Relaxed structures: C2/m Pt3Si(11-1) on Fm-3m CaS(100)

3 cells of Pt3Si(11-1) on 5 of CaS(100), with [101] along [001]; the film is strained by +1.5% and −0.7% in the plane and −0.1% along its normal. The learned potential PET-MAD placed the film on the substrate, for up to three pairs of terminations. DFT then relaxed up to 6 Å on each side of the interface, with the rest of the substrate held and the rest of the film rigid, and the same atoms of each slab alone.

The interface (35 Ca, 54 Pt, 35 S and 18 Si atoms), relaxed in r2SCAN+rVV10:
142
Lattice="4.0193 4.0193 0 -12.0579 8.0386 0 0 0 44.8" pbc="T T F"
S -2.006 2.008 6.887
S -6.026 6.027 6.887
S -2.006 6.027 6.887
S -10.045 10.046 6.887
S -6.026 10.046 6.887
Ca -4.016 4.017 6.969
Ca 0.003 4.017 6.969
Ca -12.054 8.036 6.969
Ca -8.035 8.036 6.969
Ca -4.016 8.036 6.969
Ca -2.007 2.009 9.727
Ca -6.027 6.028 9.727
Ca -2.007 6.028 9.727
Ca -10.046 10.047 9.727
Ca -6.027 10.048 9.727
S 0 -0.001 9.762
S -4.019 4.019 9.762
S 0 4.019 9.762
S -8.038 8.038 9.762
S -4.019 8.038 9.762
Ca 0 0 12.585
S -2.01 2.01 12.585
S 2.01 2.01 12.585
Ca -4.019 4.019 12.585
Ca 0 4.019 12.585
S -6.029 6.029 12.585
S -2.01 6.029 12.585
Ca -8.039 8.039 12.585
Ca -4.019 8.039 12.585
S -6.029 10.048 12.585
S 0 0 15.427
Ca -2.01 2.01 15.427
Ca 2.01 2.01 15.427
S -4.019 4.019 15.427
S 0 4.019 15.427
Ca -6.029 6.029 15.427
Ca -2.01 6.029 15.427
S -8.039 8.039 15.427
S -4.019 8.039 15.427
Ca -6.029 10.048 15.427
Ca 0 0 18.269
S -2.01 2.01 18.269
S 2.01 2.01 18.269
Ca -4.019 4.019 18.269
Ca 0 4.019 18.269
S -6.029 6.029 18.269
S -2.01 6.029 18.269
Ca -8.039 8.039 18.269
Ca -4.019 8.039 18.269
S -6.029 10.048 18.269
Ca -6.016 10.039 21.048
Ca -1.982 2.004 21.107
Ca 2.005 2.008 21.119
S -3.996 3.999 21.131
S 0.013 4.03 21.136
Ca -6.032 5.982 21.099
Ca -2.012 6.033 21.113
S -8.031 8.034 21.057
S -4.045 8.012 21.097
S -8.026 12.039 21.092
Ca -8.004 8.019 23.821
S -1.898 2.005 23.918
S -6.088 5.938 23.9
S -2.008 6.072 23.934
Ca -12.014 8.035 23.93
S -6.003 10.048 23.864
Ca -3.988 4 24.009
Ca 0.072 4.055 24.016
Ca -4.089 7.986 23.979
S -10.01 10.002 23.989
Pt -1.417 1.453 26.235
Pt -2.549 6.628 26.235
Si -5.735 10.266 26.254
Pt -6.42 5.65 26.399
Pt -10.392 9.455 26.532
Pt -8.079 7.884 26.569
Pt -8.013 10.972 26.696
Pt -1.218 4.236 26.788
Si 1.168 3.742 26.932
Si -4.16 5.079 26.872
Pt -4.878 8.139 26.916
Pt -3.702 2.764 26.964
Si -6.58 7.037 28.423
Si -11.534 8.352 28.497
Pt -0.06 2.571 28.617
Pt -5.504 4.195 28.611
Si -1.212 5.811 28.615
Pt -6.733 9.433 28.599
Pt 1.648 5.106 28.798
Pt -3.627 6.455 28.761
Pt -9.187 7.895 28.938
Pt -2.632 3.831 29.336
Pt -4.008 9.254 29.309
Pt -9.355 10.603 29.276
Pt -0.364 4.901 30.622
Pt -5.718 6.276 30.558
Pt -11.144 7.544 30.711
Pt 0.606 2.239 31.2
Si -1.757 2.87 31.248
Pt -4.763 3.599 31.166
Si -3.096 8.229 31.248
Pt -6.093 8.935 31.182
Si -8.456 9.568 31.248
Pt 2.403 4.477 31.346
Pt -2.956 5.816 31.346
Pt -8.315 7.156 31.346
Pt 0.744 6.121 32.988
Pt -4.615 7.461 32.988
Pt -9.974 8.801 32.988
Si 0.888 3.708 33.086
Si -4.471 5.048 33.086
Si -5.81 10.406 33.086
Pt -1.468 4.317 33.168
Pt -6.827 5.657 33.168
Pt -8.167 11.016 33.168
Pt -0.465 1.644 33.778
Pt -1.805 7.003 33.778
Pt -7.164 8.343 33.778
Pt 1.797 2.789 35.029
Pt -3.562 4.129 35.029
Pt -4.902 9.488 35.029
Pt 1.475 5.519 35.524
Pt -3.884 6.858 35.524
Pt -9.243 8.198 35.524
Pt -0.805 3.768 35.701
Pt -6.164 5.108 35.701
Pt -7.504 10.467 35.701
Si 0.415 0.799 35.854
Si -0.925 6.158 35.854
Si -6.284 7.498 35.854
Pt 2.8 3.842 37.465
Pt -2.558 5.181 37.465
Pt -7.918 6.521 37.465
Si -1.987 2.826 37.645
Si -3.327 8.185 37.645
Si -8.686 9.525 37.645
Pt 0.373 2.296 37.693
Pt -4.987 3.636 37.693
Pt -6.326 8.995 37.693
Pt 0.355 5.219 37.919
Pt -5.004 6.559 37.919
Pt -10.363 7.899 37.919

The strained slab of C2/m Pt3Si(11-1) alone (54 Pt and 18 Si atoms), relaxed in r2SCAN+rVV10:
72
Lattice="4.0193 4.0193 0 -12.0579 8.0386 0 0 0 25.6" pbc="T T F"
Pt -1.22 1.305 7.055
Pt -2.559 6.665 7.055
Pt -7.918 8.004 7.055
Si 1.094 3.716 7.336
Pt -1.252 4.238 7.294
Si -4.265 5.056 7.335
Pt -6.611 5.578 7.293
Si -5.605 10.415 7.335
Pt -7.951 10.937 7.293
Pt -3.695 2.71 7.522
Pt -5.035 8.069 7.522
Pt -10.394 9.409 7.522
Si 0.029 0.377 9.134
Si -1.31 5.736 9.135
Si -6.67 7.076 9.135
Pt -0.106 2.755 9.291
Pt -5.465 4.096 9.291
Pt -6.804 9.455 9.291
Pt 1.628 5.045 9.43
Pt -3.73 6.385 9.43
Pt -9.09 7.725 9.43
Pt -2.696 3.761 9.946
Pt -4.035 9.12 9.946
Pt -9.395 10.46 9.946
Pt -0.408 4.902 11.205
Pt -5.767 6.242 11.205
Pt -11.126 7.581 11.205
Pt 0.595 2.218 11.832
Pt -4.764 3.558 11.832
Pt -6.104 8.917 11.832
Si -1.759 2.841 11.874
Si -3.098 8.2 11.874
Si -8.457 9.54 11.874
Pt 2.401 4.448 11.972
Pt -2.958 5.788 11.972
Pt -8.317 7.128 11.972
Pt 0.742 6.093 13.614
Pt -4.617 7.433 13.614
Pt -9.976 8.772 13.614
Si 0.887 3.679 13.712
Si -4.473 5.019 13.712
Si -5.812 10.378 13.712
Pt -1.47 4.289 13.794
Pt -6.829 5.629 13.794
Pt -8.169 10.988 13.794
Pt -0.467 1.616 14.404
Pt -1.807 6.975 14.404
Pt -7.166 8.315 14.404
Pt 1.795 2.761 15.655
Pt -3.564 4.1 15.655
Pt -4.904 9.459 15.655
Pt 1.474 5.49 16.151
Pt -3.886 6.83 16.151
Pt -9.245 8.17 16.151
Pt -0.807 3.74 16.327
Pt -6.166 5.08 16.327
Pt -7.506 10.439 16.327
Si 0.413 0.771 16.481
Si -0.927 6.13 16.481
Si -6.286 7.47 16.481
Pt 2.799 3.813 18.092
Pt -2.56 5.153 18.092
Pt -7.92 6.493 18.092
Pt 0.371 2.268 18.32
Si -1.989 2.798 18.271
Pt -4.988 3.608 18.32
Si -3.329 8.157 18.271
Pt -6.328 8.967 18.32
Si -8.688 9.496 18.271
Pt 0.353 5.191 18.546
Pt -5.006 6.531 18.546
Pt -10.365 7.871 18.546

The interface (35 Ca, 54 Pt, 35 S and 18 Si atoms), relaxed in r2SCAN+rVV10:
142
Lattice="4.0193 4.0193 0 -12.0579 8.0386 0 0 0 44.8" pbc="T T F"
S -2.006 2.008 6.923
S -6.026 6.027 6.923
S -2.006 6.027 6.923
S -10.045 10.046 6.923
S -6.026 10.046 6.923
Ca -4.016 4.017 7.004
Ca 0.003 4.017 7.004
Ca -12.054 8.036 7.004
Ca -8.035 8.036 7.004
Ca -4.016 8.036 7.004
S 0 -0.001 9.797
Ca -2.007 2.009 9.763
S -4.019 4.019 9.797
S 0 4.019 9.797
Ca -6.027 6.028 9.763
Ca -2.007 6.028 9.763
S -8.038 8.038 9.797
S -4.019 8.038 9.797
Ca -10.046 10.047 9.763
Ca -6.027 10.048 9.763
Ca 0 0 12.62
S -2.01 2.01 12.62
S 2.01 2.01 12.62
Ca -4.019 4.019 12.62
Ca 0 4.019 12.62
S -6.029 6.029 12.62
S -2.01 6.029 12.62
Ca -8.039 8.039 12.62
Ca -4.019 8.039 12.62
S -6.029 10.048 12.62
S 0 0 15.462
Ca -2.01 2.01 15.462
Ca 2.01 2.01 15.462
S -4.019 4.019 15.462
S 0 4.019 15.462
Ca -6.029 6.029 15.462
Ca -2.01 6.029 15.462
S -8.039 8.039 15.462
S -4.019 8.039 15.462
Ca -6.029 10.048 15.462
Ca 0 0 18.304
S -2.01 2.01 18.304
S 2.01 2.01 18.304
Ca -4.019 4.019 18.304
Ca 0 4.019 18.304
S -6.029 6.029 18.304
S -2.01 6.029 18.304
Ca -8.039 8.039 18.304
Ca -4.019 8.039 18.304
S -6.029 10.048 18.304
Ca 2 2.012 21.14
Ca -6.047 6.031 21.1
Ca -2.029 6.022 21.12
S -4.029 8.032 21.072
Ca -6.016 10.056 21.134
Ca -2.02 1.981 21.165
S -4.017 3.991 21.151
S -0.03 4.011 21.158
S -8.044 8.069 21.169
S -8.038 12.049 21.152
S -6.067 6.041 23.847
Ca -4.011 8.054 23.837
S -2.065 6.05 23.936
S 1.961 2.04 23.968
Ca -4.075 4.047 24.023
Ca -0.1 3.995 24.003
S -5.943 10.076 23.958
Ca -8.014 12.017 23.992
S -1.993 1.894 24.067
Ca -7.999 8.084 24.12
Pt -2.793 6.424 26.245
Pt 1.474 2.673 26.272
Pt -6.518 5.296 26.318
Pt -5.32 9.527 26.273
Pt -1.386 1.285 26.486
Si -5.034 7.229 26.699
Pt -7.96 10.577 26.799
Pt -4.101 4.009 26.887
Pt -1.382 4.038 26.899
Si 0.222 5.774 26.854
Pt -7.434 7.838 27.015
Si -10.992 8.632 27.082
Si -5.994 4.437 28.435
Pt 0.983 4.307 28.526
Pt -9.655 7.292 28.468
Pt -4.158 6.117 28.603
Pt -1.274 6.211 28.848
Si -0.855 2.796 28.878
Pt -5.111 8.681 28.855
Si -7.382 9.432 28.874
Pt -9.762 10.012 28.936
Pt -0.257 0.526 29.053
Pt -2.942 3.808 29.412
Pt -6.917 6.444 29.36
Pt -3 7.722 30.541
Pt -8.544 8.45 30.795
Pt -1.962 1.725 30.877
Si 2.178 3.379 30.9
Pt -6.874 10.735 30.924
Pt -0.188 3.95 30.959
Si -8.585 6.051 30.957
Si -2.526 5.426 31.077
Pt -4.972 5.501 31.105
Pt 0.878 1.357 31.525
Pt -0.462 6.716 31.525
Pt -5.821 8.055 31.525
Pt -2.143 3.853 32.819
Pt -7.502 5.192 32.819
Pt -8.842 10.551 32.819
Pt -1.179 1.208 33.386
Si 0.521 5.765 33.395
Pt -2.519 6.567 33.386
Si -4.838 7.104 33.395
Pt -7.878 7.906 33.386
Si -10.197 8.444 33.395
Pt 0.619 3.325 33.61
Pt -4.74 4.665 33.61
Pt -6.08 10.024 33.61
Pt -1.002 5.028 35.076
Pt -6.361 6.368 35.076
Pt -7.701 11.727 35.076
Pt -3.175 3.166 35.326
Pt -4.515 8.525 35.326
Pt -9.874 9.865 35.326
Si -0.749 2.603 35.557
Si -2.088 7.962 35.557
Si -7.447 9.301 35.557
Pt 1.82 4.586 35.874
Pt -3.539 5.926 35.874
Pt -8.898 7.266 35.874
Pt 0.115 1.29 37.403
Pt -1.224 6.649 37.403
Pt -6.584 7.989 37.403
Pt -0.24 4.001 37.547
Pt -5.599 5.34 37.547
Pt -6.939 10.7 37.547
Si 2.688 3.423 37.732
Si -2.671 4.763 37.732
Si -8.03 6.102 37.732
Pt -2.57 2.48 37.873
Pt -3.91 7.839 37.873
Pt -9.269 9.179 37.873

The strained slab of C2/m Pt3Si(11-1) alone (54 Pt and 18 Si atoms), relaxed in r2SCAN+rVV10:
72
Lattice="4.0193 4.0193 0 -12.0579 8.0386 0 0 0 25.6" pbc="T T F"
Pt 0.971 2.42 7.153
Pt -4.388 3.757 7.154
Si 0.215 5.553 7.155
Si -5.145 6.893 7.156
Si -10.505 8.234 7.156
Pt -5.729 9.117 7.153
Pt -1.458 1.126 7.294
Pt -2.799 6.484 7.293
Pt -8.158 7.824 7.293
Pt -1.539 3.968 7.362
Pt -6.899 5.308 7.362
Pt -8.238 10.667 7.362
Si -0.87 2.537 9.217
Pt 0.786 4.299 9.187
Pt -4.574 5.638 9.187
Pt -9.933 6.978 9.187
Si -2.211 7.894 9.214
Si -7.569 9.234 9.214
Pt -3.228 3.207 9.563
Pt -4.569 8.566 9.562
Pt -9.927 9.906 9.562
Pt -0.253 0.245 9.77
Pt -1.593 5.604 9.77
Pt -6.953 6.943 9.77
Pt -1.858 1.805 11.408
Pt -3.197 7.165 11.407
Pt -8.556 8.505 11.407
Si 2.201 3.387 11.455
Si -3.158 4.728 11.456
Si -8.517 6.068 11.456
Pt -0.119 4.006 11.67
Pt -5.477 5.347 11.671
Pt -6.817 10.706 11.67
Pt 0.846 1.339 12.118
Pt -0.494 6.698 12.118
Pt -5.853 8.038 12.118
Pt -2.175 3.835 13.412
Pt -7.534 5.174 13.412
Pt -8.874 10.534 13.412
Pt -1.211 1.19 13.979
Si 0.489 5.747 13.988
Pt -2.551 6.549 13.979
Si -4.87 7.087 13.988
Pt -7.91 7.889 13.979
Si -10.229 8.426 13.988
Pt 0.587 3.308 14.204
Pt -4.772 4.647 14.204
Pt -6.112 10.006 14.204
Pt -1.034 5.01 15.669
Pt -6.393 6.35 15.669
Pt -7.733 11.709 15.669
Pt -3.207 3.148 15.92
Pt -4.547 8.507 15.92
Pt -9.906 9.847 15.92
Si -0.78 2.585 16.151
Si -2.12 7.944 16.151
Si -7.479 9.284 16.151
Pt 1.788 4.568 16.467
Pt -3.571 5.908 16.467
Pt -8.93 7.248 16.467
Pt 0.083 1.273 17.997
Pt -1.256 6.632 17.997
Pt -6.615 7.971 17.997
Pt -0.272 3.983 18.141
Pt -5.631 5.323 18.141
Pt -6.971 10.682 18.141
Si 2.656 3.405 18.325
Si -2.703 4.745 18.325
Si -8.062 6.084 18.325
Pt -2.602 2.462 18.467
Pt -3.942 7.821 18.467
Pt -9.301 9.161 18.467
